Relaxed structures from a DFT study of Y on Zr's site in HfZrO4 (P21)

They can include metastable forms and reference structures, such as a clean host or a free molecule. Learned potentials proposed many of the starting structures, and made any amorphous part.

A periodic cell (Hf16O64YZr15, charge -1), relaxed in r2SCAN:
96
Lattice="-0.0046 0 10.5321 10.0993 0 5.2652 -0.0023 10.1551 5.266" pbc="T T T"
O 2.174 0.565 1.89
Y 1.2 2.53 2.499
Zr 3.868 0.007 2.807
O 3.013 3.299 3.378
O 0.118 1.224 3.937
O 5.235 1.283 3.877
O 0.187 6.363 3.859
O 0.129 3.854 4.122
O 2.824 0.774 4.549
O 7.886 0.74 4.56
O 2.854 5.821 4.573
Hf 3.893 2.567 5.091
Hf 1.149 0.019 5.434
Hf 6.219 0.01 5.438
Hf 1.168 5.085 5.435
O 2.169 8.296 5.934
O 2.19 3.276 5.954
O 7.234 3.26 5.963
O 9.861 1.229 6.443
O 4.845 1.272 6.471
O 4.852 6.353 6.466
O 4.866 3.82 6.663
O 2.145 0.704 7.182
O 7.192 0.696 7.195
O 2.147 5.772 7.198
O 7.208 5.785 7.197
Zr 6.229 2.545 7.732
Zr 1.183 2.554 7.739
Zr 1.182 7.625 7.731
Zr 6.229 7.627 7.733
Zr 3.857 0.019 8.063
Zr 8.911 0.006 8.068
Zr 3.864 5.091 8.063
Zr 8.927 5.08 8.061
O 2.917 3.237 8.575
O 7.935 3.237 8.605
O 2.9 8.309 8.603
O 7.935 8.326 8.607
O 0.179 1.279 9.136
O 5.223 1.275 9.126
O 0.172 6.35 9.123
O 5.231 6.355 9.125
O 0.215 3.815 9.314
O 5.249 3.822 9.331
O 0.197 8.873 9.329
O 5.243 8.893 9.336
O 7.853 0.745 9.831
O 2.835 0.752 9.822
O 2.845 5.833 9.822
O 7.891 5.831 9.832
Hf 8.915 2.538 10.374
Hf 3.874 2.555 10.36
Hf 3.868 7.62 10.361
Hf 8.921 7.617 10.36
Hf 6.2 0.008 10.702
Hf 1.166 5.084 10.704
Hf 6.221 5.087 10.702
O 2.242 3.35 11.173
O 7.251 3.292 11.241
O 2.193 8.367 11.223
O 7.244 8.359 11.229
O 4.84 1.285 11.738
O 9.893 6.344 11.728
O 4.859 6.361 11.721
O 9.883 1.284 11.762
O 4.889 3.825 11.935
O 4.858 8.893 11.935
O 9.904 8.868 11.936
O 9.921 3.812 11.952
O 7.189 0.705 12.457
O 2.154 5.8 12.458
O 7.204 5.791 12.46
Zr 6.232 2.558 13.01
Zr 1.173 7.639 12.992
Zr 6.223 7.631 12.997
Zr 8.904 0.024 13.34
Zr 3.867 5.086 13.337
Zr 8.917 5.082 13.327
O 7.959 3.237 13.873
O 2.888 8.329 13.87
O 7.933 8.318 13.877
O 5.233 6.362 14.398
O 5.315 3.827 14.6
O 0.178 8.893 14.59
O 5.235 8.897 14.594
O 7.904 5.814 15.106
Hf 8.938 2.554 15.641
Hf 3.868 7.616 15.624
Hf 8.922 7.621 15.628
Hf 6.23 5.084 15.974
Hf 1.159 10.144 15.97
O 7.236 8.354 16.493
O 9.906 6.384 17.003
O 9.846 3.861 17.131
O 4.85 8.887 17.2
O 9.903 8.908 17.194

A periodic cell (Hf16O64YZr15, charge +1), relaxed in r2SCAN:
96
Lattice="-0.0046 0 10.5321 10.0993 0 5.2652 -0.0023 10.1551 5.266" pbc="T T T"
O 2.13 0.51 1.902
Y 0.998 2.39 2.563
Zr 3.855 0.006 2.803
O 5.227 1.282 3.907
O 0.204 6.361 3.86
O 0.045 1.153 3.989
O 0.154 3.834 4.149
O 2.747 0.932 4.469
O 2.857 5.782 4.496
O 7.893 0.744 4.557
Hf 3.949 2.468 5.247
Hf 1.141 0.019 5.445
Hf 1.181 5.106 5.441
O 7.195 3.231 5.933
O 2.237 3.307 5.901
O 2.163 8.269 5.925
O 9.83 1.212 6.434
O 4.875 1.242 6.508
O 4.849 6.321 6.464
O 4.873 3.783 6.723
O 2.201 0.765 7.149
O 7.185 0.665 7.202
O 2.17 5.781 7.194
O 7.197 5.75 7.183
Zr 1.182 7.634 7.732
Zr 6.23 7.606 7.742
Zr 6.293 2.535 7.751
Zr 1.185 2.555 7.755
Zr 3.865 5.096 8.088
Zr 8.937 5.082 8.069
O 8.009 3.203 8.579
O 2.887 8.331 8.626
O 7.925 8.326 8.616
O 2.871 3.278 8.734
O 0.179 1.287 9.13
O 5.229 1.268 9.138
O 0.176 6.343 9.15
O 5.227 6.351 9.142
O 5.323 3.809 9.309
O 0.197 8.847 9.34
O 5.225 8.893 9.339
O 0.241 3.802 9.359
O 7.818 0.745 9.841
O 2.834 0.783 9.834
O 2.837 5.832 9.838
O 7.923 5.822 9.813
Hf 4.021 2.522 10.313
Hf 8.912 2.527 10.414
Hf 3.851 7.635 10.363
Hf 8.939 7.612 10.363
Hf 6.26 5.106 10.697
Hf 1.104 5.17 10.704
Hf 6.245 10.135 10.693
O 7.28 3.303 11.247
O 2.21 8.432 11.238
O 7.255 8.351 11.231
O 2.431 3.365 11.503
O 9.896 6.342 11.745
O 4.879 6.396 11.727
O 4.839 1.28 11.76
O 9.902 1.288 11.786
O 4.982 3.875 11.889
O 4.861 8.898 11.941
O 9.899 8.858 11.933
O 9.948 3.811 11.986
O 2.171 5.893 12.39
O 7.188 0.731 12.468
O 7.221 5.815 12.452
Zr 6.219 2.556 13.013
O 2.88 3.378 12.956
Zr 1.168 7.66 13.002
Zr 6.234 7.656 12.998
Zr 3.919 5.229 13.231
Zr 8.898 0.02 13.345
Zr 8.907 5.092 13.335
Zr 8.868 10.103 13.346
Zr 3.849 10.141 13.355
O 7.899 3.283 13.904
O 2.89 8.327 13.883
O 7.933 8.3 13.9
O 5.282 6.362 14.406
O 5.006 3.807 14.581
O 0.176 8.895 14.587
O 5.228 8.889 14.612
O 7.901 5.797 15.125
Hf 8.931 2.552 15.632
Hf 3.869 7.589 15.639
Hf 8.905 7.623 15.644
Hf 6.206 5.055 15.967
Hf 1.165 10.128 15.966
Hf 6.206 10.132 15.996
O 7.234 8.355 16.518
O 9.892 6.398 17.019
O 9.881 3.862 17.12
O 4.836 8.866 17.215
O 9.902 8.917 17.194

A periodic cell (Hf16O64YZr15, charge +1), relaxed in r2SCAN:
96
Lattice="-0.0046 0 10.5321 10.0993 0 5.2652 -0.0023 10.1551 5.266" pbc="T T T"
Y 1.159 2.618 2.57
O 2.993 3.347 3.412
O 0.1 1.216 3.909
O 5.267 1.277 3.938
O 0.194 6.368 3.881
O 0.124 3.862 4.137
O 2.741 0.781 4.32
O 7.93 0.702 4.588
O 2.838 5.918 4.591
Hf 3.899 2.577 5.1
Hf 1.135 0.025 5.432
Hf 6.243 0.021 5.481
Hf 1.175 5.105 5.453
O 7.218 3.233 5.975
O 2.197 3.298 5.96
O 2.262 8.585 6.041
O 9.99 1.263 6.447
O 4.825 1.26 6.486
O 4.885 6.327 6.465
O 4.858 3.807 6.674
O 2.189 9.774 6.96
O 2.17 0.738 7.12
O 7.212 0.714 7.204
O 7.219 5.77 7.199
O 2.172 5.856 7.184
Zr 1.185 2.573 7.716
Zr 6.261 7.573 7.736
Zr 6.211 2.55 7.762
Zr 1.151 7.646 7.805
Zr 3.843 0.015 8.069
Zr 3.854 5.106 8.075
Zr 8.926 5.095 8.083
Zr 4.016 10.05 8.169
O 7.924 3.249 8.614
O 2.89 3.271 8.593
O 2.977 8.169 8.642
O 7.938 8.307 8.6
O 0.116 1.29 9.059
O 0.193 6.348 9.14
O 5.247 6.34 9.147
O 5.187 1.263 9.16
O 0.203 3.805 9.329
O 5.246 3.81 9.335
O 0.214 8.871 9.326
O 5.271 8.887 9.35
O 7.84 0.736 9.836
O 2.753 0.805 9.824
O 7.894 5.821 9.85
O 2.865 5.77 9.871
Hf 8.889 2.535 10.372
Hf 3.852 2.569 10.365
Hf 3.87 7.569 10.404
Hf 8.905 7.604 10.369
Hf 1.005 0.06 10.505
Hf 6.187 0.019 10.713
Hf 1.164 5.055 10.719
Hf 6.22 5.069 10.708
O 2.213 3.29 11.226
O 2.216 8.389 11.25
O 7.231 8.352 11.234
O 7.227 3.26 11.257
O 9.868 1.279 11.734
O 4.73 1.251 11.803
O 4.878 6.34 11.754
O 9.921 6.369 11.752
O 4.868 3.817 11.943
O 9.879 8.872 11.871
O 9.916 3.822 11.959
O 4.859 8.886 11.956
O 7.126 0.708 12.474
O 2.157 5.798 12.47
O 7.216 5.781 12.464
Zr 6.205 2.573 13.024
Zr 1.182 7.627 12.981
Zr 6.255 7.626 12.982
Zr 8.846 0.007 13.281
Zr 3.865 5.095 13.349
Zr 8.919 5.081 13.338
Zr 8.906 10.143 13.328
O 7.931 3.245 13.896
O 7.97 8.305 13.868
O 2.854 8.368 13.967
O 5.251 6.367 14.416
O 0.156 8.88 14.54
O 5.29 3.829 14.61
O 5.274 8.896 14.58
O 7.916 5.809 15.12
Hf 8.916 2.563 15.641
Hf 4.01 7.591 15.592
Hf 8.919 7.613 15.643
Hf 6.255 5.049 15.985
O 7.251 8.369 16.5
O 9.919 6.384 17.013
O 9.82 3.867 17.151
O 4.876 8.839 17.189
O 9.912 8.908 17.177

A periodic cell (Hf32O128YZr31, charge -1), relaxed in r2SCAN:
192
Lattice="10.1016 -10.1551 -0.0009 -10.1016 -10.1551 0.0009 -10.097 0 -10.5312" pbc="T T T"
Hf -13.969 -15.235 -10.359
Hf -8.924 -15.226 -10.361
Hf -19.028 -10.166 -10.357
Hf -13.977 -10.146 -10.357
Hf -8.924 -10.144 -10.36
Hf -3.873 -10.149 -10.362
Hf -13.972 -5.069 -10.357
Hf -8.92 -5.073 -10.359
O -7.845 -16.958 -9.891
O -7.915 -1.857 -9.862
O -2.848 -11.953 -9.836
O -12.945 -11.949 -9.83
O -7.892 -11.939 -9.834
O -12.935 -6.869 -9.827
O -7.895 -6.878 -9.833
O -2.872 -6.896 -9.844
O -0.23 -8.924 -9.356
O -10.285 -13.924 -9.326
O -5.232 -13.944 -9.342
O -15.344 -8.871 -9.327
O -10.293 -8.873 -9.327
O -5.25 -8.879 -9.336
O -10.293 -3.812 -9.333
O -5.24 -3.805 -9.332
O -10.35 -16.45 -9.203
O -5.197 -16.482 -9.126
O -15.328 -11.423 -9.132
O -10.278 -11.404 -9.127
O -5.231 -11.415 -9.126
O -0.184 -11.443 -9.126
O -10.272 -6.342 -9.126
O -5.233 -6.341 -9.127
O -7.92 -19.743 -8.64
O -12.994 -14.527 -8.609
O -7.938 -14.508 -8.605
O -2.884 -14.518 -8.605
O -2.907 -9.459 -8.602
O -12.992 -9.446 -8.605
O -7.943 -9.443 -8.607
O -7.941 -4.383 -8.603
Zr -13.962 -12.686 -8.064
Zr -8.913 -12.675 -8.064
Zr -3.866 -12.678 -8.066
Zr -13.961 -7.598 -8.056
Zr -8.912 -7.603 -8.062
Zr -3.865 -7.611 -8.065
Zr -8.908 -2.531 -8.068
Y -8.895 -17.773 -8.031
Zr -11.271 -15.227 -7.739
Zr -6.222 -15.217 -7.719
Zr -16.327 -10.152 -7.725
Zr -11.281 -10.137 -7.731
Zr -6.233 -10.139 -7.733
Zr -1.183 -10.147 -7.729
Zr -11.276 -5.068 -7.735
Zr -6.228 -5.067 -7.732
O -12.256 -11.977 -7.191
O -7.204 -11.975 -7.185
O -2.156 -11.993 -7.187
O -12.235 -6.915 -7.193
O -7.201 -6.909 -7.192
O -2.161 -6.917 -7.194
O -7.191 -1.853 -7.191
O -7.082 -17 -7.147
O -9.916 -13.944 -6.67
O -4.857 -13.943 -6.658
O -14.957 -8.874 -6.655
O -9.914 -8.878 -6.668
O -4.88 -8.876 -6.668
O -9.912 -3.809 -6.673
O -4.867 -3.803 -6.671
O 0.123 -8.93 -6.592
O -4.774 -16.481 -6.452
O -14.948 -11.421 -6.457
O -9.906 -11.41 -6.462
O -4.856 -11.411 -6.465
O 0.206 -11.437 -6.467
O -9.895 -6.34 -6.466
O -4.852 -6.336 -6.464
O -9.97 -16.454 -6.405
O -7.252 -14.468 -5.951
O -2.186 -14.493 -5.964
O -12.297 -9.41 -5.961
O -7.254 -9.409 -5.964
O -2.24 -9.412 -5.965
O 2.833 -9.382 -5.984
O -7.245 -4.34 -5.963
O -2.21 -4.319 -5.967
Hf -6.201 -17.743 -5.438
Hf -11.274 -12.687 -5.438
Hf -6.223 -12.683 -5.431
Hf -1.168 -12.689 -5.438
Hf -11.267 -7.608 -5.434
Hf -6.222 -7.606 -5.436
Hf -1.181 -7.617 -5.422
Hf -6.222 -2.536 -5.434
Hf -8.931 -15.223 -5.089
Hf -3.861 -15.214 -5.086
Hf -13.976 -10.146 -5.093
Hf -8.928 -10.147 -5.093
Hf -3.888 -10.149 -5.09
Hf 1.16 -10.137 -5.099
Hf -8.925 -5.071 -5.099
Hf -3.874 -5.068 -5.096
O -2.832 -17.023 -4.555
O -2.849 -11.953 -4.566
O -7.902 -11.947 -4.563
O 2.206 -11.948 -4.571
O -7.9 -6.871 -4.574
O -2.856 -6.867 -4.559
O 2.202 -6.869 -4.562
O -2.846 -1.793 -4.564
O -0.19 -13.952 -4.07
O -5.243 -13.949 -4.06
O -10.296 -8.875 -4.065
O -5.252 -8.871 -4.062
O 4.865 -8.88 -4.059
O -5.241 -3.796 -4.066
O -0.198 -3.797 -4.064
O -0.206 -8.872 -4.033
O -5.219 -16.488 -3.858
O -0.176 -16.491 -3.87
O -10.283 -11.416 -3.861
O -5.234 -11.416 -3.855
O -0.184 -11.413 -3.864
O 4.871 -11.416 -3.863
O -5.231 -6.335 -3.866
O -0.176 -6.341 -3.832
O 2.16 -14.517 -3.351
O -2.889 -19.599 -3.344
O -7.944 -14.52 -3.329
O -2.885 -14.513 -3.335
O -7.944 -9.449 -3.344
O -2.899 -9.446 -3.335
O 2.156 -9.442 -3.345
O -2.891 -4.367 -3.34
Zr -3.857 -17.759 -2.794
Zr -8.919 -12.679 -2.796
Zr -3.865 -12.676 -2.794
Zr 1.186 -12.675 -2.804
Zr -8.912 -7.601 -2.798
Zr -3.87 -7.599 -2.796
Zr 1.188 -7.602 -2.792
Zr -3.864 -2.523 -2.798
Zr -6.23 -15.218 -2.466
Zr -1.175 -15.219 -2.469
Zr -11.285 -10.14 -2.461
Zr -6.236 -10.137 -2.46
Zr -1.185 -10.137 -2.461
Zr 3.868 -10.136 -2.472
Zr -6.233 -5.059 -2.47
Zr -1.181 -5.066 -2.462
O -7.183 -6.912 -1.959
O -2.151 -17.054 -1.921
O -7.204 -11.986 -1.926
O -2.156 -11.98 -1.923
O 2.894 -11.975 -1.93
O -2.157 -6.909 -1.919
O 2.901 -6.905 -1.924
O -2.156 -1.832 -1.921
O -4.863 -13.958 -1.404
O 0.178 -13.949 -1.41
O -9.921 -8.877 -1.409
O -4.86 -8.883 -1.405
O 0.184 -8.878 -1.393
O 5.23 -8.875 -1.405
O -4.863 -3.798 -1.406
O 0.186 -3.804 -1.402
O -4.853 -16.493 -1.201
O 0.215 -16.491 -1.229
O -9.912 -11.424 -1.204
O -4.854 -11.415 -1.196
O 0.199 -11.412 -1.199
O 5.247 -11.412 -1.203
O -4.848 -6.33 -1.202
O 0.198 -6.339 -1.19
O -2.198 -14.487 -0.697
O 2.849 -14.465 -0.72
O -7.257 -9.402 -0.711
O -2.2 -9.41 -0.693
O 2.848 -9.407 -0.703
O 7.886 -9.415 -0.713
O -2.197 -4.336 -0.696
O 2.857 -4.347 -0.698
Hf -1.16 -17.758 -0.16
Hf -6.222 -12.698 -0.172
Hf -1.17 -12.684 -0.168
Hf 3.878 -12.684 -0.175
Hf -6.221 -7.6 -0.174
Hf -1.171 -7.609 -0.165
Hf 3.88 -7.609 -0.171
Hf -1.172 -2.538 -0.165

A periodic cell (Hf32O128YZr31, charge +1), relaxed in r2SCAN:
192
Lattice="10.1016 -10.1551 -0.0009 -10.1016 -10.1551 0.0009 -10.097 0 -10.5312" pbc="T T T"
Hf -13.951 -15.266 -10.368
Hf -8.93 -15.225 -10.366
Hf -8.93 -10.137 -10.371
Hf -3.88 -10.145 -10.372
Hf -13.985 -5.07 -10.361
Hf -8.923 -5.062 -10.366
Hf -13.97 -10.135 -10.348
O -7.873 -16.996 -9.859
O -2.882 -6.906 -9.851
O -2.875 -11.957 -9.842
O -12.937 -11.947 -9.846
O -7.893 -11.93 -9.836
O -12.952 -6.883 -9.827
O -7.888 -6.841 -9.832
O -7.83 -1.56 -9.758
O -10.202 -19.04 -9.364
O -5.208 -3.827 -9.353
O -10.283 -13.918 -9.332
O -5.24 -13.941 -9.338
O -15.441 -8.906 -9.272
O -10.305 -8.864 -9.338
O -5.249 -8.878 -9.344
O -10.274 -3.787 -9.324
O -10.376 -16.434 -9.199
O -15.302 -11.47 -9.151
O -0.219 -11.435 -9.2
O -5.209 -16.485 -9.133
O -10.277 -11.394 -9.137
O -5.237 -11.408 -9.13
O -10.275 -6.326 -9.134
O -5.236 -6.343 -9.125
O -18.008 -10.531 -8.846
O -12.982 -14.542 -8.621
O -7.952 -14.522 -8.606
O -2.888 -14.517 -8.611
O -13.03 -9.451 -8.6
O -7.942 -9.425 -8.628
O -2.879 -9.435 -8.627
O -7.919 -4.292 -8.639
Zr -13.915 -12.736 -8.074
Zr -8.918 -12.67 -8.072
Zr -3.878 -12.673 -8.072
Zr -13.971 -7.588 -8.06
Zr -8.917 -7.594 -8.067
Zr -3.878 -7.605 -8.059
Y -8.946 -17.676 -7.979
Zr -8.951 -2.508 -8.007
Zr -1.203 -10.159 -7.752
Zr -11.273 -15.207 -7.728
Zr -6.229 -15.202 -7.728
Zr -11.282 -10.131 -7.739
Zr -6.243 -10.137 -7.74
Zr -11.285 -5.065 -7.743
Zr -6.24 -5.053 -7.739
Zr -16.177 -10.261 -7.647
O -7.092 -16.985 -7.159
O -12.246 -11.982 -7.2
O -7.21 -11.971 -7.184
O -2.146 -11.992 -7.199
O -12.249 -6.911 -7.202
O -7.213 -6.892 -7.196
O -2.167 -6.905 -7.198
O -7.121 -1.987 -7.178
O -9.912 -13.938 -6.667
O -4.859 -13.943 -6.66
O -9.92 -8.87 -6.685
O -4.888 -8.873 -6.671
O -9.909 -3.797 -6.672
O -4.858 -3.812 -6.67
O -14.938 -8.881 -6.618
O 0.107 -8.933 -6.634
O -4.788 -16.484 -6.461
O -14.924 -11.426 -6.463
O -9.905 -11.402 -6.473
O -4.857 -11.408 -6.467
O 0.209 -11.435 -6.485
O -9.907 -6.33 -6.471
O -4.855 -6.34 -6.469
O -9.98 -16.447 -6.406
O 2.746 -9.381 -6.229
O -7.254 -14.459 -5.956
O -2.187 -14.488 -5.967
O -12.293 -9.412 -5.964
O -7.262 -9.399 -5.969
O -2.249 -9.416 -5.977
O -2.217 -4.305 -5.975
O -7.238 -4.389 -5.944
Hf -6.203 -17.729 -5.461
Hf -11.271 -12.681 -5.441
Hf -6.224 -12.679 -5.435
Hf -1.181 -12.692 -5.436
Hf -11.274 -7.602 -5.446
Hf -6.228 -7.599 -5.442
Hf -1.206 -7.624 -5.431
Hf -6.239 -2.584 -5.412
Hf -8.931 -15.216 -5.093
Hf -3.866 -15.209 -5.096
Hf -13.961 -10.131 -5.074
Hf -8.933 -10.14 -5.105
Hf -3.908 -10.136 -5.096
Hf 1.143 -10.13 -5.11
Hf -8.933 -5.077 -5.094
Hf -3.874 -5.078 -5.097
O -2.845 -17.021 -4.558
O -2.861 -11.947 -4.582
O 2.201 -11.929 -4.59
O -7.914 -6.877 -4.57
O -2.864 -6.876 -4.56
O 2.197 -6.873 -4.588
O -2.835 -1.766 -4.556
O -7.892 -11.939 -4.542
O -5.245 -13.945 -4.06
O -0.196 -13.945 -4.071
O -10.305 -8.875 -4.091
O -5.269 -8.869 -4.054
O -0.214 -8.872 -4.055
O 4.828 -8.88 -4.076
O -5.236 -3.816 -4.06
O -0.193 -3.794 -4.068
O -5.245 -16.482 -3.88
O -0.188 -16.487 -3.87
O -10.284 -11.42 -3.878
O -0.187 -11.401 -3.89
O 4.872 -11.422 -3.876
O -5.238 -6.341 -3.867
O -5.252 -11.408 -3.847
O -0.176 -6.338 -3.84
O 2.159 -14.506 -3.354
O 2.181 -9.419 -3.429
O -2.921 -19.571 -3.343
O -7.946 -14.513 -3.338
O -2.889 -14.509 -3.344
O -7.961 -9.449 -3.331
O -2.914 -9.446 -3.338
O -2.886 -4.365 -3.347
Zr -3.885 -17.729 -2.802
Zr -8.919 -12.686 -2.815
Zr -3.844 -12.662 -2.83
Zr 1.183 -12.67 -2.812
Zr -8.912 -7.585 -2.819
Zr -3.882 -7.6 -2.79
Zr 1.181 -7.595 -2.808
Zr -3.878 -2.537 -2.801
Zr -6.245 -15.214 -2.478
Zr -1.178 -15.21 -2.469
Zr -11.337 -10.156 -2.525
Zr -6.256 -10.129 -2.455
Zr -1.192 -10.131 -2.47
Zr 3.864 -10.135 -2.484
Zr -6.236 -5.061 -2.466
Zr -1.183 -5.068 -2.468
O -2.179 -17.037 -1.908
O -2.142 -11.983 -1.942
O 2.889 -11.97 -1.939
O -7.199 -6.897 -1.944
O -2.164 -6.908 -1.925
O 2.883 -6.874 -1.926
O -2.179 -1.831 -1.927
O -7.246 -11.948 -1.828
O -9.991 -8.863 -1.475
O -4.859 -13.937 -1.407
O 0.181 -13.949 -1.414
O -4.896 -8.886 -1.373
O 0.178 -8.873 -1.414
O 5.229 -8.866 -1.415
O -4.869 -3.797 -1.402
O 0.179 -3.797 -1.402
O -9.943 -11.438 -1.256
O -4.874 -16.476 -1.213
O 0.205 -16.498 -1.227
O -4.824 -11.411 -1.218
O 0.201 -11.407 -1.215
O 5.236 -11.404 -1.212
O -4.854 -6.332 -1.205
O 0.195 -6.334 -1.196
O -2.197 -14.484 -0.7
O 2.844 -14.471 -0.711
O -2.211 -9.408 -0.699
O 2.831 -9.386 -0.737
O 7.91 -9.429 -0.703
O -7.332 -9.349 -0.683
O -2.199 -4.348 -0.691
O 2.843 -4.26 -0.701
Hf -1.183 -17.739 -0.171
Hf -6.085 -12.718 -0.216
Hf -1.158 -12.679 -0.179
Hf 3.872 -12.682 -0.178
Hf -6.234 -7.583 -0.167
Hf -1.176 -7.599 -0.178
Hf 3.871 -7.604 -0.172
Hf -1.21 -2.551 -0.165
Hf -9.093 -10.098 -0.037

A periodic cell (Hf16O64YZr15, charge +1), relaxed in r2SCAN:
96
Lattice="-0.0046 0 10.5321 10.0993 0 5.2652 -0.0023 10.1551 5.266" pbc="T T T"
O 2.297 0.885 1.736
Y 1.079 2.628 2.691
O 2.962 3.362 3.42
O 0.161 6.372 3.848
O 5.274 1.284 3.882
O 0.105 1.227 3.987
O 0.063 3.898 4.215
O 2.807 0.804 4.466
O 7.932 0.742 4.578
O 2.814 5.873 4.568
Hf 3.891 2.575 5.088
Hf 1.154 0.025 5.442
Hf 6.262 0.006 5.447
Hf 1.162 5.118 5.47
O 2.224 3.326 6.031
O 7.267 3.298 5.962
O 2.208 8.419 5.979
O 4.861 1.269 6.45
O 9.85 1.264 6.502
O 4.834 6.352 6.464
O 4.849 3.811 6.653
O 2.177 0.744 7.145
O 7.186 0.702 7.194
O 2.145 5.821 7.214
O 7.18 5.766 7.201
Zr 1.179 2.576 7.736
Zr 6.262 2.565 7.688
Zr 6.242 7.595 7.746
Zr 1.185 7.67 7.71
Zr 8.908 0.028 8.058
Zr 3.845 5.08 8.069
Zr 8.892 5.094 8.077
Zr 4 10.153 8.115
O 7.988 3.208 8.581
O 7.945 8.348 8.597
O 2.88 8.41 8.608
O 2.837 3.258 8.812
O 5.271 1.262 9.111
O 0.14 6.4 9.118
O 5.172 6.352 9.122
O 0.214 1.3 9.151
O 5.299 3.812 9.265
O 0.202 8.902 9.302
O 5.257 8.897 9.325
O 0.23 3.846 9.355
O 2.943 0.545 9.74
O 7.868 0.729 9.848
O 2.798 5.839 9.828
O 7.844 5.864 9.812
Hf 4.04 2.407 10.267
Hf 8.922 7.64 10.347
Hf 8.875 2.529 10.423
Hf 3.851 7.619 10.357
Hf 1.146 0.053 10.627
Hf 1.015 5.27 10.638
Hf 6.179 5.098 10.688
O 7.201 3.308 11.233
O 2.179 8.353 11.22
O 7.26 8.359 11.237
O 2.27 2.138 11.427
O 4.832 6.354 11.723
O 9.883 6.378 11.728
O 4.901 1.233 11.752
O 9.902 1.311 11.788
O 4.766 3.789 11.86
O 4.874 8.864 11.897
O 9.94 8.925 11.908
O 9.914 3.829 11.997
O 2.1 5.685 12.401
O 7.223 0.74 12.456
O 7.168 5.763 12.454
Zr 6.23 2.584 12.997
Zr 1.165 7.634 13
Zr 6.217 7.619 12.997
Zr 8.909 0.042 13.333
Zr 3.841 5.113 13.349
Zr 8.877 5.096 13.324
Zr 3.868 10.123 13.267
O 2.919 8.244 13.81
O 7.965 3.238 13.873
O 7.929 8.337 13.858
O 5.227 6.358 14.407
O 5.301 3.826 14.572
O 0.214 8.91 14.572
O 5.254 8.883 14.581
O 7.894 5.839 15.104
Hf 3.863 7.643 15.625
Hf 8.897 7.684 15.6
Hf 8.954 2.565 15.657
Hf 6.21 5.104 15.957
Hf 6.239 10.111 15.975
O 7.235 8.346 16.51
O 9.843 6.448 17.002
O 9.967 3.917 17.119
O 4.879 8.868 17.219
O 9.913 8.94 17.184

A periodic cell (Hf16O64YZr15, charge +1), relaxed in HSE06:
96
Lattice="-0.0046 0 10.5321 10.0993 0 5.2652 -0.0023 10.1551 5.266" pbc="T T T"
Y 1.149 2.621 2.578
O 2.969 3.377 3.42
O 0.095 1.21 3.897
O 5.263 1.273 3.926
O 0.188 6.365 3.865
O 0.11 3.86 4.129
O 2.744 0.796 4.304
O 7.938 0.7 4.577
O 2.841 5.918 4.577
Hf 3.893 2.569 5.096
Hf 1.143 0.022 5.433
Hf 6.249 0.017 5.483
Hf 1.178 5.1 5.454
O 7.209 3.231 5.986
O 2.187 3.295 5.969
O 2.271 8.601 6.084
O 10.001 1.262 6.449
O 4.839 1.258 6.493
O 4.896 6.325 6.47
O 4.856 3.805 6.684
O 2.219 9.769 6.931
O 2.19 0.754 7.117
O 7.232 0.729 7.202
O 7.24 5.79 7.195
O 2.194 5.876 7.178
Zr 1.184 2.568 7.715
Zr 6.262 7.567 7.737
Zr 6.208 2.545 7.761
Zr 1.145 7.637 7.809
Zr 3.845 0.009 8.068
Zr 3.857 5.101 8.074
Zr 8.928 5.088 8.084
Zr 4.018 10.041 8.172
O 2.868 3.292 8.592
O 7.902 3.26 8.616
O 7.919 8.326 8.602
O 2.948 8.194 8.655
O 0.116 1.287 9.046
O 5.187 1.26 9.148
O 0.192 6.342 9.127
O 5.242 6.338 9.132
O 0.191 3.802 9.325
O 5.234 3.81 9.325
O 0.207 8.866 9.317
O 5.257 8.886 9.348
O 7.848 0.726 9.829
O 2.76 0.807 9.807
O 7.898 5.82 9.836
O 2.873 5.765 9.86
Hf 8.882 2.527 10.37
Hf 3.85 2.565 10.359
Hf 3.864 7.564 10.405
Hf 8.904 7.601 10.37
Hf 1.008 0.054 10.496
Hf 6.192 0.013 10.715
Hf 1.167 5.048 10.72
Hf 6.222 5.064 10.707
O 2.206 3.279 11.24
O 7.224 8.347 11.245
O 7.217 3.256 11.267
O 2.21 8.389 11.263
O 9.881 1.279 11.739
O 4.736 1.247 11.813
O 4.893 6.339 11.759
O 9.933 6.367 11.757
O 9.885 8.869 11.887
O 4.869 3.814 11.956
O 9.919 3.82 11.971
O 4.862 8.882 11.971
O 7.148 0.725 12.472
O 2.182 5.822 12.464
O 7.239 5.799 12.461
Zr 6.204 2.568 13.023
Zr 1.182 7.622 12.981
Zr 6.255 7.62 12.984
Zr 8.848 0.001 13.282
Zr 3.866 5.092 13.349
Zr 8.918 5.074 13.339
Zr 8.907 10.135 13.326
O 7.913 3.259 13.895
O 7.95 8.322 13.871
O 2.837 8.387 13.965
O 5.248 6.366 14.406
O 0.147 8.874 14.535
O 5.28 3.824 14.601
O 5.26 8.894 14.578
O 7.925 5.802 15.111
Hf 8.909 2.557 15.643
Hf 4.001 7.588 15.594
Hf 8.916 7.607 15.643
Hf 6.257 5.044 15.985
O 7.245 8.363 16.508
O 9.932 6.383 17.02
O 9.822 3.867 17.164
O 4.887 8.835 17.208
O 9.912 8.907 17.187
